Relaxed structures from a DFT study of N on O's site in amorphous InGaZnO4 of low density (4.75 g/cm³)

They can include metastable forms and reference structures, such as a clean host or a free molecule. Learned potentials proposed many of the starting structures, and made any amorphous part.

A periodic cell (Ga24In24NO95Zn24, charge +1), relaxed in r2SCAN:
168
Lattice="13.8357 0 0 0 13.8357 0 0 0 13.8357" pbc="T T T"
In 0.238 5.314 0.031
O 8.622 8.577 0.186
O 13.265 10.171 0.22
O 5.294 11.461 0.241
O 7.017 5.243 0.285
In 2.904 7.314 0.337
O 2.999 9.502 0.643
Zn 1.394 10.6 0.552
O 11.803 7.84 0.73
O 10.235 11.262 0.71
Zn 8.757 4.577 0.872
O 0.92 7.294 0.921
Ga 8.652 10.282 1.031
O 9.781 6.112 1.324
In 11.501 9.79 1.371
O 8.808 2.79 1.551
Zn 5.822 5.549 1.674
Zn 8.071 13.433 1.658
O 4.143 6.644 1.801
O 13.271 5.269 1.94
Zn 8.536 7.537 1.981
O 7.614 11.449 1.964
Ga 5.795 11.821 1.964
Zn 11.563 6.186 2.071
O 6.111 13.626 2.153
O 9.584 9.258 2.511
O 1.256 10.867 2.505
Zn 0.679 6.57 2.731
O 7.026 6.728 2.724
O 4.786 4.376 3.026
Ga 8.5 2.281 3.239
O 12.101 10.41 3.249
O 4.629 11.251 3.214
O 8.821 0.416 3.26
Ga 3.875 5.913 3.483
Ga 0.004 9.981 3.514
Ga 2.836 10.997 3.458
O 6.701 2.32 3.597
Ga 5.983 0.631 3.746
O 0.184 8.16 3.774
O 11.216 6.684 3.902
O 2.146 6.224 4.066
O 4.425 1.377 4.336
O 3.121 9.381 4.312
In 10.306 10.091 4.337
Ga 5.124 3.175 4.386
Ga 6.603 7.01 4.463
O 6.494 8.804 4.729
O 2.39 12.346 4.692
O 9.215 3.117 4.783
Zn 4.904 9.869 4.809
Ga 8.607 13.312 4.826
Zn 9.695 6.948 4.913
Zn 12.685 7.157 4.918
O 8.854 11.503 4.95
O 4.911 6.43 4.959
Zn 3.294 0.134 5.237
O 6.808 13.592 5.222
O 8.06 6.08 5.272
O 0.433 10.237 5.335
In 1.788 8.232 5.362
O 1.718 1.329 5.534
O 3.6 3.796 5.59
O 9.306 8.751 5.633
O 13.372 13.137 5.628
O 12.466 2.2 5.728
Ga 8.085 4.285 5.698
O 6.307 3.852 5.796
Zn 1.881 5.335 5.779
Ga 0.995 11.954 5.782
O 9.952 0.219 5.871
Zn 10.449 2.124 5.922
In 7.611 10.049 5.909
Ga 0.012 1.044 6.057
O 0.375 6.723 6.127
O 11.321 10.773 6.105
O 5.784 10.985 6.204
In 11.416 12.746 6.337
Ga 2.475 2.671 6.515
O 11.728 8.034 6.49
Zn 13.002 3.84 6.551
Zn 12.814 9.702 6.579
Ga 5.907 12.743 6.666
In 4.956 5.15 6.758
O 1.062 3.91 6.923
O 4.314 13.575 6.901
O 11.695 5.09 7.051
O 2.689 8.835 7.157
O 2.999 5.802 7.389
O 8.699 4.236 7.48
O 1.271 11.829 7.575
In 10.045 8.673 7.71
In 12.849 6.803 7.793
O 5.615 6.907 7.79
O 10.621 2.476 7.917
O 0.045 1.089 7.962
O 8.004 9.644 7.977
O 3.018 1.964 8.098
O 7.075 12.79 8.125
Ga 10.476 4.298 8.213
O 13.704 9.102 8.181
Zn 12.069 1.459 8.253
Zn 1.645 10.025 8.261
O 11.801 13.303 8.349
In 3.709 7.567 8.385
O 5.3 3.893 8.53
O 8.914 7.102 8.459
In 7.304 3.589 8.84
In 3.549 13.784 8.811
In 1.676 5.028 8.857
In 7.013 7.93 8.891
In 0.183 13.026 8.871
O 10.868 10.154 9.026
Zn 7.861 11.171 9.095
Ga 3.979 2.914 9.344
O 13.617 5.548 9.268
O 3.916 11.731 9.294
O 11.694 7.645 9.38
Ga 12.5 9.385 9.544
Ga 7.657 13.739 9.578
O 7.41 1.71 9.716
In 11.008 12.067 9.824
O 10.699 4.865 9.938
O 2.458 6.779 9.946
O 4.969 8.575 9.871
O 13.135 11.473 10.038
O 9.013 12.565 10.043
O 1.857 13.424 10.032
Ga 4.904 10.442 10.081
O 4.545 1.394 10.222
O 2.78 3.959 10.226
O 2.04 9.753 10.154
O 7.663 4.877 10.375
In 9.177 6.34 10.369
O 6.657 10.698 10.51
In 12.422 6.287 10.871
O 7.536 7.711 10.939
Ga 1.799 8.15 11.028
In 2.414 11.659 10.99
Ga 6.112 1.477 11.172
O 6.616 13.547 11.182
O 13.046 9.199 11.322
Zn 3.193 5.31 11.545
Ga 5.085 7.643 11.598
O 5.067 5.823 11.704
N 13.799 7.95 11.698
O 4.255 10.963 11.808
O 11.36 12.264 11.889
O 10.489 6.559 11.958
In 6.821 4.623 12.229
O 3.273 8.025 12.202
In 13.16 11.215 12.201
Zn 10.746 4.475 12.321
In 6.335 11.861 12.295
O 12.636 4.861 12.445
Zn 7.638 9.013 12.36
O 6.568 2.542 12.523
O 1.275 11.641 12.712
O 9.124 3.777 12.831
O 5.727 8.796 12.887
O 8.103 10.95 12.921
In 9.624 12.425 12.921
O 2.136 5.5 13.118
Ga 4.369 9.962 13.41
Zn 8.365 2.089 13.554
Zn 10.139 7.341 13.626
Zn 13.473 8.215 13.631
O 8.582 0.15 13.715

A periodic cell (Ga24In24NO95Zn24, charge +1), relaxed in HSE06:
168
Lattice="13.8357 0 0 0 13.8357 0 0 0 13.8357" pbc="T T T"
In 0.245 5.264 0.045
O 8.624 8.582 0.171
O 13.256 10.189 0.205
O 5.308 11.466 0.223
O 7.027 5.228 0.284
In 2.888 7.306 0.355
Zn 1.389 10.638 0.547
O 2.983 9.501 0.605
O 11.802 7.856 0.733
O 10.233 11.254 0.719
Zn 8.789 4.566 0.842
O 0.909 7.263 0.903
Ga 8.653 10.274 1.029
O 9.785 6.115 1.315
In 11.501 9.793 1.364
O 8.824 2.792 1.562
Zn 5.822 5.546 1.671
Zn 8.071 13.429 1.667
O 4.131 6.643 1.805
O 13.276 5.256 1.939
Zn 8.518 7.524 1.941
O 7.603 11.441 1.944
Ga 5.79 11.824 1.953
Zn 11.557 6.176 2.088
O 6.109 13.62 2.165
O 9.579 9.265 2.503
O 1.251 10.862 2.509
Zn 0.683 6.564 2.73
O 7.01 6.744 2.721
O 4.771 4.372 3.025
Ga 8.5 2.287 3.242
O 12.095 10.387 3.24
O 4.61 11.225 3.175
O 8.81 0.421 3.269
Ga 3.874 5.91 3.489
Ga 13.834 9.977 3.516
Ga 2.824 11.006 3.469
O 6.701 2.329 3.594
Ga 5.99 0.644 3.746
O 0.185 8.159 3.78
O 11.224 6.641 3.929
O 2.15 6.229 4.079
O 4.43 1.38 4.333
O 3.103 9.402 4.338
In 10.289 10.11 4.316
Ga 5.117 3.179 4.386
Ga 6.605 6.998 4.463
O 2.374 12.357 4.689
O 9.205 3.112 4.793
O 6.486 8.786 4.756
Zn 4.909 9.872 4.785
Ga 8.605 13.314 4.831
Zn 9.701 6.948 4.931
Zn 12.683 7.166 4.934
O 8.837 11.502 4.935
O 4.92 6.411 4.96
Zn 3.28 0.152 5.24
O 6.81 13.609 5.225
O 8.065 6.065 5.258
O 0.416 10.242 5.331
In 1.777 8.239 5.367
O 1.711 1.346 5.558
O 3.6 3.796 5.605
O 9.312 8.767 5.616
O 13.368 13.144 5.623
O 12.477 2.209 5.71
Ga 8.08 4.277 5.712
O 6.3 3.861 5.79
Zn 1.888 5.345 5.8
Ga 0.984 11.954 5.779
O 9.969 0.201 5.856
Zn 10.464 2.111 5.903
In 7.604 10.05 5.895
Ga 0.005 1.047 6.062
O 0.374 6.737 6.147
O 11.316 10.78 6.077
O 5.796 11.008 6.169
In 11.428 12.741 6.332
Ga 2.469 2.685 6.535
O 11.719 8.028 6.518
Zn 13.009 3.834 6.557
Zn 12.8 9.704 6.586
Ga 5.899 12.757 6.658
In 4.962 5.144 6.766
O 1.067 3.924 6.949
O 4.298 13.567 6.906
O 11.706 5.077 7.093
O 2.673 8.819 7.164
O 3.019 5.792 7.406
O 8.692 4.224 7.497
O 1.234 11.816 7.569
In 10.026 8.693 7.684
In 12.838 6.793 7.809
O 5.62 6.905 7.806
O 10.63 2.466 7.902
O 0.018 1.07 7.963
O 7.987 9.642 7.957
O 3.034 1.97 8.104
O 7.042 12.81 8.128
Ga 10.473 4.274 8.223
O 13.683 9.108 8.193
Zn 12.037 1.411 8.29
Zn 1.63 10.015 8.269
O 11.788 13.27 8.343
O 8.937 7.108 8.43
In 3.718 7.568 8.374
O 5.323 3.891 8.539
In 3.56 13.792 8.82
In 7.318 3.611 8.884
In 1.692 5.057 8.881
In 7.033 7.917 8.884
In 0.187 13.021 8.874
O 10.869 10.139 9.017
Zn 7.825 11.178 9.072
Ga 3.993 2.919 9.344
O 13.638 5.574 9.289
O 3.919 11.749 9.319
O 11.703 7.616 9.412
Ga 12.478 9.356 9.549
Ga 7.664 13.749 9.568
O 7.415 1.718 9.716
In 11.001 12.048 9.824
O 2.449 6.821 9.914
O 4.955 8.571 9.884
O 10.68 4.818 9.957
O 9.018 12.565 9.973
O 1.863 13.424 10.017
Ga 4.882 10.438 10.095
O 13.122 11.509 10.053
O 4.556 1.397 10.223
O 2.8 3.973 10.225
O 2.038 9.782 10.169
In 9.226 6.375 10.344
O 7.688 4.915 10.396
O 6.634 10.713 10.502
In 12.48 6.316 10.91
O 7.647 7.767 10.882
Ga 1.787 8.166 11.01
In 2.414 11.682 11.001
Ga 6.122 1.476 11.172
O 6.646 13.555 11.192
O 13.06 9.216 11.313
Zn 3.211 5.231 11.626
Ga 4.997 7.638 11.597
O 5.071 5.823 11.712
N 13.796 7.996 11.695
O 4.24 10.966 11.816
O 10.522 6.547 11.943
O 11.337 12.248 11.887
Zn 10.756 4.436 12.169
In 6.834 4.627 12.232
O 3.22 7.973 12.214
In 13.156 11.233 12.194
Zn 7.626 9.01 12.348
In 6.343 11.863 12.278
O 12.676 4.854 12.428
O 6.571 2.558 12.506
O 1.258 11.683 12.706
O 9.165 3.751 12.825
O 5.7 8.788 12.853
O 8.107 10.967 12.91
In 9.635 12.421 12.95
O 2.157 5.433 13.188
Ga 4.375 9.974 13.415
Zn 8.405 2.085 13.556
Zn 10.157 7.326 13.615
Zn 13.476 8.227 13.641
O 8.617 0.148 13.731

A periodic cell (Ga24In24NO95Zn24, net moment 1 μB), relaxed in r2SCAN:
168
Lattice="13.8357 0 0 0 13.8357 0 0 0 13.8357" pbc="T T T"
O 8.614 8.595 0.158
O 5.304 11.469 0.224
O 6.99 5.25 0.277
O 13.285 10.237 0.277
In 2.863 7.369 0.378
O 11.784 7.894 0.645
Zn 1.387 10.567 0.575
O 3.044 9.547 0.676
O 10.235 11.294 0.716
Zn 8.715 4.607 0.911
O 0.865 7.457 0.865
Ga 8.662 10.294 1.011
O 9.783 6.131 1.296
In 11.521 9.819 1.362
O 8.791 2.809 1.553
Zn 5.787 5.587 1.648
Zn 8.04 13.411 1.651
O 4.136 6.69 1.821
O 13.276 5.371 1.871
Zn 8.545 7.559 1.949
Zn 11.577 6.267 2.023
O 7.597 11.432 1.962
Ga 5.776 11.802 1.958
O 6.084 13.608 2.159
O 9.59 9.271 2.487
O 1.245 10.864 2.556
Zn 0.665 6.674 2.662
O 7.033 6.739 2.69
O 4.763 4.386 3.008
O 8.805 0.412 3.235
Ga 8.479 2.272 3.226
O 4.61 11.243 3.217
O 12.09 10.448 3.262
Ga 3.852 5.921 3.482
Ga 2.821 10.988 3.493
O 6.677 2.31 3.572
Ga 13.816 9.999 3.567
Ga 5.972 0.619 3.75
O 0.167 8.181 3.807
O 11.219 6.778 3.866
O 2.125 6.248 4.058
O 4.414 1.361 4.341
In 10.317 10.078 4.329
Ga 5.105 3.175 4.363
Ga 6.6 7.008 4.428
O 3.108 9.38 4.364
O 6.49 8.802 4.701
O 9.21 3.108 4.753
Zn 4.904 9.864 4.797
O 2.387 12.312 4.762
Ga 8.622 13.304 4.801
O 4.916 6.431 4.944
Zn 9.682 6.934 4.868
Zn 12.67 7.163 4.949
O 8.863 11.497 4.932
O 8.056 6.067 5.227
O 6.826 13.594 5.216
Zn 3.293 0.114 5.257
In 1.751 8.239 5.395
O 0.376 10.218 5.412
O 1.724 1.309 5.547
O 3.612 3.789 5.574
O 9.29 8.742 5.586
O 13.378 13.124 5.643
O 12.498 2.22 5.67
Ga 8.078 4.274 5.668
O 9.995 0.205 5.805
Zn 10.49 2.111 5.844
O 6.302 3.852 5.758
Zn 1.868 5.348 5.762
In 7.605 10.049 5.879
Ga 0.987 11.922 5.851
Ga 0.008 1.041 6.047
O 0.355 6.727 6.159
O 11.29 10.731 6.162
O 5.787 10.991 6.18
In 11.421 12.713 6.349
Ga 2.493 2.662 6.504
Zn 13.039 3.842 6.544
O 11.726 8.035 6.537
In 4.972 5.153 6.74
Ga 5.931 12.742 6.661
Zn 12.798 9.711 6.756
O 1.097 3.908 6.898
O 4.337 13.568 6.907
O 11.702 5.09 6.976
O 2.573 8.829 7.234
O 8.692 4.244 7.44
O 3.023 5.821 7.352
O 1.185 11.771 7.646
In 10.017 8.732 7.65
O 10.603 2.463 7.826
In 12.819 6.79 7.836
O 5.637 6.925 7.762
O 7.991 9.65 7.947
O 0.02 1.137 7.953
O 3.049 1.959 8.086
Ga 10.481 4.284 8.123
O 7.082 12.791 8.123
Zn 12.015 1.424 8.24
O 11.78 13.298 8.333
O 8.955 7.094 8.365
In 3.737 7.591 8.363
O 13.553 9.03 8.411
Zn 1.492 9.961 8.384
O 5.338 3.899 8.516
In 1.742 5.029 8.845
In 3.616 13.759 8.832
In 7.347 3.621 8.858
In 7.062 7.89 8.89
In 0.233 13.125 8.913
O 10.851 10.103 9.078
Zn 7.908 11.161 9.095
O 13.639 5.424 9.182
Ga 4.018 2.907 9.324
O 3.881 11.665 9.266
O 11.617 7.451 9.507
Ga 7.719 13.741 9.556
O 7.471 1.719 9.697
O 10.73 4.79 9.849
Ga 12.312 9.168 9.824
O 2.554 6.749 9.929
O 4.999 8.569 9.877
In 11.091 12.038 9.855
O 9.066 12.55 9.978
Ga 4.924 10.441 10.077
O 13.225 11.694 10.133
O 1.946 13.451 10.05
O 4.605 1.388 10.191
O 2.829 3.948 10.229
O 7.726 4.963 10.34
In 9.344 6.381 10.292
O 1.941 9.683 10.255
O 6.672 10.723 10.502
In 12.454 5.991 10.854
O 7.763 7.792 10.867
In 2.372 11.625 10.993
Ga 6.168 1.487 11.144
Ga 1.793 8.027 11.055
O 6.677 13.56 11.169
Zn 3.236 5.259 11.597
Ga 5.021 7.65 11.607
O 12.468 9.412 11.607
O 5.11 5.836 11.678
N 0.185 7.311 11.803
O 4.257 10.979 11.79
O 11.36 12.467 11.905
O 10.524 6.411 12
In 6.904 4.661 12.199
O 3.275 8.056 12.234
In 13.12 11.312 12.244
Zn 7.666 9.048 12.305
In 6.345 11.882 12.284
O 6.566 2.579 12.488
Zn 10.743 4.434 12.545
O 12.629 4.656 12.502
O 1.282 11.644 12.739
O 5.751 8.818 12.834
O 9.069 3.774 12.853
O 8.116 10.982 12.914
In 9.629 12.464 12.925
O 2.199 5.513 13.17
Zn 13.297 8.373 13.299
Ga 4.376 9.971 13.384
Zn 8.32 2.093 13.572
Zn 10.128 7.376 13.563
O 8.529 0.159 13.719
In 0.21 5.538 13.764

A periodic cell (Ga24In24NO95Zn24, net moment 1 μB), relaxed in HSE06:
168
Lattice="13.8357 0 0 0 13.8357 0 0 0 13.8357" pbc="T T T"
O 8.62 8.598 0.151
O 5.311 11.466 0.207
O 6.99 5.233 0.275
O 13.281 10.245 0.264
In 2.846 7.35 0.366
O 3.016 9.531 0.623
Zn 1.382 10.609 0.569
O 11.784 7.902 0.659
O 10.235 11.283 0.727
O 0.858 7.402 0.849
Zn 8.725 4.598 0.898
Ga 8.665 10.285 1.015
O 9.784 6.129 1.294
In 11.528 9.821 1.355
O 8.805 2.811 1.569
Zn 5.78 5.59 1.644
Zn 8.043 13.403 1.665
O 4.11 6.677 1.811
O 13.274 5.346 1.884
Zn 8.534 7.55 1.929
O 7.586 11.423 1.944
Ga 5.771 11.803 1.945
Zn 11.568 6.25 2.048
O 6.084 13.6 2.168
O 9.586 9.274 2.491
O 1.246 10.865 2.558
Zn 0.668 6.662 2.667
O 7.015 6.755 2.687
O 4.75 4.38 3.007
O 8.798 0.414 3.247
Ga 8.481 2.275 3.235
O 4.596 11.22 3.182
O 12.086 10.423 3.252
Ga 3.849 5.917 3.481
Ga 2.813 11 3.506
O 6.679 2.315 3.572
Ga 13.815 9.999 3.565
Ga 5.979 0.628 3.748
O 0.174 8.183 3.807
O 11.225 6.729 3.896
O 2.129 6.249 4.066
O 4.42 1.362 4.333
In 10.305 10.1 4.316
Ga 5.1 3.177 4.361
Ga 6.602 6.997 4.429
O 3.099 9.401 4.386
O 6.489 8.785 4.731
O 9.204 3.107 4.763
Zn 4.915 9.869 4.774
O 2.374 12.327 4.759
Ga 8.621 13.307 4.811
O 4.922 6.413 4.939
Zn 9.694 6.944 4.901
O 8.847 11.496 4.923
Zn 12.672 7.183 4.96
O 8.063 6.058 5.215
O 6.828 13.608 5.219
Zn 3.282 0.134 5.26
In 1.746 8.257 5.399
O 0.37 10.227 5.405
O 1.718 1.327 5.565
O 12.509 2.233 5.645
O 3.618 3.784 5.585
O 9.306 8.763 5.591
O 13.376 13.138 5.64
Ga 8.078 4.272 5.681
O 10.004 0.198 5.799
Zn 10.506 2.109 5.831
O 6.301 3.861 5.752
Zn 1.872 5.362 5.778
Ga 0.976 11.929 5.845
In 7.606 10.046 5.876
Ga 0.001 1.052 6.048
O 11.3 10.756 6.121
O 0.364 6.754 6.171
O 5.805 11.008 6.151
In 11.431 12.722 6.345
Ga 2.486 2.679 6.519
Zn 13.036 3.846 6.537
O 11.722 8.04 6.556
In 4.977 5.145 6.742
Ga 5.926 12.751 6.654
Zn 12.783 9.723 6.758
O 1.096 3.922 6.91
O 4.327 13.56 6.912
O 11.714 5.1 7.002
O 2.576 8.82 7.235
O 3.04 5.806 7.363
O 8.689 4.239 7.456
O 1.161 11.773 7.638
In 10.012 8.732 7.655
O 10.63 2.482 7.811
In 12.826 6.799 7.841
O 5.641 6.916 7.778
O 7.98 9.643 7.938
O 13.827 1.124 7.953
O 3.061 1.964 8.087
Ga 10.486 4.289 8.131
O 7.056 12.805 8.127
Zn 11.983 1.39 8.283
In 3.744 7.586 8.347
O 11.754 13.282 8.328
O 8.962 7.105 8.38
O 13.549 9.048 8.41
Zn 1.496 9.961 8.385
O 5.358 3.888 8.515
In 3.627 13.764 8.836
In 7.356 3.623 8.88
In 1.749 5.05 8.859
In 7.067 7.888 8.884
In 0.247 13.132 8.911
O 10.86 10.106 9.053
Zn 7.877 11.166 9.078
O 13.656 5.452 9.19
Ga 4.028 2.91 9.32
O 3.889 11.682 9.288
O 11.633 7.449 9.509
Ga 7.72 13.742 9.552
O 7.471 1.718 9.699
Ga 12.308 9.168 9.817
O 10.725 4.79 9.86
O 2.544 6.779 9.892
O 4.987 8.565 9.877
In 11.085 12.032 9.854
O 9.068 12.55 9.923
O 1.957 13.451 10.037
Ga 4.905 10.432 10.089
O 13.211 11.752 10.141
O 4.614 1.391 10.188
O 2.845 3.961 10.22
In 9.339 6.376 10.297
O 1.944 9.713 10.265
O 7.736 4.947 10.367
O 6.653 10.726 10.496
O 7.769 7.795 10.849
In 12.473 6.014 10.859
Ga 1.801 8.043 11.031
In 2.375 11.647 11.006
Ga 6.172 1.477 11.146
O 6.693 13.557 11.177
Zn 3.246 5.21 11.646
Ga 5.001 7.633 11.597
O 12.469 9.441 11.587
O 5.112 5.82 11.687
N 0.181 7.354 11.774
O 4.245 10.976 11.795
O 11.338 12.452 11.903
O 10.528 6.408 11.989
In 6.896 4.64 12.21
O 3.259 7.996 12.226
In 13.114 11.319 12.232
Zn 7.654 9.034 12.309
In 6.353 11.872 12.271
O 6.566 2.571 12.485
Zn 10.753 4.419 12.479
O 12.652 4.668 12.487
O 1.263 11.685 12.73
O 5.731 8.806 12.817
O 9.091 3.754 12.857
O 8.122 10.991 12.905
In 9.64 12.456 12.954
O 2.193 5.46 13.203
Zn 13.304 8.365 13.314
Ga 4.379 9.971 13.384
Zn 8.35 2.083 13.585
Zn 10.146 7.363 13.569
O 8.565 0.153 13.741
In 0.221 5.466 13.798

A periodic cell (Ga24In24NO95Zn24, charge -1), relaxed in r2SCAN:
168
Lattice="13.8357 0 0 0 13.8357 0 0 0 13.8357" pbc="T T T"
In 0.214 5.343 0.027
O 8.559 8.579 0.098
O 13.255 10.156 0.07
O 7.001 5.243 0.294
O 5.264 11.44 0.264
In 2.829 7.296 0.357
O 11.791 7.826 0.547
O 10.236 11.246 0.477
O 2.949 9.465 0.645
Zn 1.348 10.614 0.573
O 0.796 7.351 0.766
Zn 8.725 4.589 0.932
Ga 8.648 10.318 0.881
In 11.501 9.78 1.19
O 9.756 6.147 1.297
O 8.818 2.799 1.594
Zn 5.788 5.574 1.66
Zn 8.128 13.393 1.666
O 4.099 6.629 1.802
O 13.24 5.331 1.938
Zn 8.507 7.594 1.928
O 7.632 11.422 1.929
Zn 11.55 6.3 2.023
Ga 5.809 11.806 1.973
O 6.164 13.599 2.196
O 9.586 9.286 2.386
O 1.252 10.861 2.545
Zn 0.636 6.675 2.664
O 7.002 6.772 2.685
O 4.78 4.351 3.008
O 12.114 10.39 3.035
O 4.618 11.277 3.233
O 8.883 0.384 3.293
Ga 8.515 2.239 3.267
Ga 3.837 5.872 3.48
Ga 2.816 11.01 3.521
O 6.708 2.284 3.598
Ga 13.789 10.037 3.576
Ga 6.017 0.587 3.798
O 0.191 8.202 3.775
O 11.215 6.839 3.859
O 2.103 6.205 4.017
In 10.352 10.075 4.213
O 3.159 9.385 4.348
O 4.44 1.324 4.359
Ga 5.119 3.143 4.372
Ga 6.599 6.997 4.439
O 9.229 3.04 4.821
O 6.509 8.785 4.759
Zn 4.944 9.895 4.806
O 2.345 12.343 4.76
O 4.911 6.403 4.926
Zn 9.69 6.971 4.905
Zn 12.676 7.251 4.933
Ga 8.708 13.286 4.876
O 8.922 11.47 4.965
O 8.077 6.038 5.201
Zn 3.284 0.112 5.303
O 6.901 13.602 5.266
In 1.754 8.317 5.401
O 0.479 10.209 5.397
O 1.669 1.274 5.603
O 12.479 2.22 5.611
O 3.609 3.764 5.554
O 9.356 8.78 5.603
O 11.699 10.78 5.629
Ga 8.098 4.248 5.686
O 6.313 3.841 5.763
Zn 1.823 5.393 5.757
O 13.275 13.094 5.85
Zn 10.518 1.988 5.898
In 7.659 10.035 5.915
Ga 0.927 11.965 5.866
O 10.023 0.082 6.015
Ga 13.76 1.008 6.112
O 0.36 6.784 6.156
O 5.849 11.014 6.182
Ga 2.451 2.669 6.486
Zn 12.995 3.803 6.518
O 11.741 8.064 6.541
In 4.956 5.131 6.731
In 11.259 12.403 6.716
Ga 5.997 12.753 6.703
Zn 12.776 9.752 6.807
O 1.06 3.932 6.881
O 4.409 13.597 6.921
O 11.695 5.087 6.981
O 2.605 8.852 7.231
O 3.001 5.793 7.342
O 8.692 4.238 7.469
O 1.277 11.873 7.649
O 5.599 6.904 7.749
In 10.047 8.738 7.729
In 12.787 6.803 7.811
O 10.617 2.453 7.871
O 13.773 1.221 8.004
O 7.926 9.611 7.996
O 3.063 1.994 8.058
Ga 10.489 4.273 8.134
O 10.654 10.731 8.172
O 7.163 12.785 8.178
Zn 11.914 1.31 8.396
O 8.922 7.102 8.367
In 3.692 7.562 8.365
O 13.618 9.165 8.444
Zn 1.59 10.082 8.374
O 5.355 3.907 8.52
O 11.876 13.22 8.611
In 1.687 5 8.818
In 3.649 13.784 8.834
In 7.351 3.562 8.87
In 6.999 7.889 8.881
In 0.304 13.214 8.947
O 13.604 5.499 9.202
Zn 7.789 11.112 9.157
Ga 4.011 2.932 9.312
O 3.838 11.723 9.288
O 11.554 7.652 9.415
Ga 7.744 13.685 9.67
O 7.534 1.68 9.758
O 10.739 4.855 9.843
O 2.483 6.704 9.911
O 4.951 8.499 9.894
In 11.057 11.79 9.943
Ga 12.746 8.981 10.104
Ga 4.676 10.367 10.128
O 2.018 13.646 10.076
O 4.655 1.443 10.177
O 2.789 3.942 10.209
O 2.282 9.673 10.168
In 9.266 6.366 10.283
O 0.032 11.683 10.312
O 9.014 12.446 10.253
O 7.718 4.896 10.37
O 6.481 10.677 10.494
In 12.419 6.117 10.843
O 7.688 7.755 10.869
Ga 1.76 8.072 10.961
In 2.184 11.724 10.986
O 11.732 10.145 11.079
Ga 6.18 1.496 11.175
O 6.635 13.556 11.229
N 13.751 7.889 11.389
Zn 3.168 5.258 11.582
Ga 4.953 7.607 11.612
O 5.065 5.79 11.71
O 4.121 11.002 11.845
O 11.428 12.763 11.845
O 10.498 6.446 11.956
In 6.866 4.642 12.223
O 3.173 7.91 12.208
Zn 7.56 9.05 12.272
In 13.069 11.487 12.259
In 6.212 11.841 12.257
O 6.59 2.566 12.533
Zn 10.742 4.468 12.494
O 12.634 4.755 12.47
In 9.575 12.476 12.699
O 5.645 8.799 12.838
O 9.106 3.765 12.884
O 8.024 10.984 12.865
O 1.259 11.769 12.859
O 2.156 5.391 13.198
Zn 13.389 8.267 13.277
Ga 4.296 9.98 13.418
Zn 10.07 7.361 13.545
Zn 8.381 2.068 13.596
O 8.608 0.15 13.732
